Relaxed structures: Hg3PI3

In Hg3PI3, every P atom was replaced by N or Sb. Each began in the structure of Hg3PI3, and the atoms and the lattice relaxed within its symmetry.

Hg3PI3 (Pm), relaxed in PBEsol (our DFT code):
{"group": "Pm", "cell": {"a": 7.346, "b": 4.478, "c": 7.462, "beta": 92.55}, "sites": [["Hg", "1a", 0.027, 0, 0.9873], ["Hg", "1a", 0.53, 0, 0.8089], ["Hg", "1b", 0.8924, 0.5, 0.5873], ["I", "1a", 0.3692, 0, 0.1431], ["I", "1b", 0.3257, 0.5, 0.6275], ["I", "1b", 0.8481, 0.5, 0.1974], ["P", "1a", 0.842, 0, 0.7109]]}

Hg3PI3 (Pm), relaxed in HSE06 (our DFT code):
{"group": "Pm", "cell": {"a": 7.519, "b": 4.52, "c": 7.671, "beta": 91.55}, "sites": [["Hg", "1a", 0.0205, 0, 0.986], ["Hg", "1a", 0.5303, 0, 0.803], ["Hg", "1b", 0.8919, 0.5, 0.5938], ["I", "1a", 0.3594, 0, 0.1265], ["I", "1b", 0.3324, 0.5, 0.6276], ["I", "1b", 0.8577, 0.5, 0.2094], ["P", "1a", 0.8423, 0, 0.7163]]}

Hg3NI3 (Pm), relaxed in PBEsol (our DFT code):
{"group": "Pm", "cell": {"a": 7.176, "b": 4.108, "c": 7.178, "beta": 91.42}, "sites": [["Hg", "1a", 0.0317, 0, 0.9516], ["Hg", "1a", 0.5639, 0, 0.8225], ["Hg", "1b", 0.8726, 0.5, 0.6121], ["I", "1a", 0.357, 0, 0.141], ["I", "1b", 0.3369, 0.5, 0.6174], ["I", "1b", 0.8285, 0.5, 0.2012], ["N", "1a", 0.8439, 0, 0.7166]]}

Hg3SbI3 (Pm), relaxed in HSE06 (our DFT code):
{"group": "Pm", "cell": {"a": 7.725, "b": 4.872, "c": 7.85, "beta": 94.88}, "sites": [["Hg", "1a", 0.0361, 0, 0.9927], ["Hg", "1a", 0.5083, 0, 0.8148], ["Hg", "1b", 0.8931, 0.5, 0.5614], ["I", "1a", 0.373, 0, 0.1401], ["I", "1b", 0.3101, 0.5, 0.6591], ["I", "1b", 0.8853, 0.5, 0.1933], ["Sb", "1a", 0.8285, 0, 0.7011]]}

Hg3SbI3 (Pm), relaxed in PBEsol+D3(BJ) (SIESTA):
{"group": "Pm", "cell": {"a": 6.995, "b": 4.886, "c": 7.064, "beta": 100.35}, "sites": [["Hg", "1a", 0.8779, 0, 0.5284], ["Hg", "1a", 0.97, 0, 0.0811], ["Hg", "1b", 0.5061, 0.5, 0.8573], ["I", "1a", 0.2473, 0, 0.4122], ["I", "1b", 0.1051, 0.5, 0.859], ["I", "1b", 0.703, 0.5, 0.2934], ["Sb", "1a", 0.6531, 0, 0.8031]]}
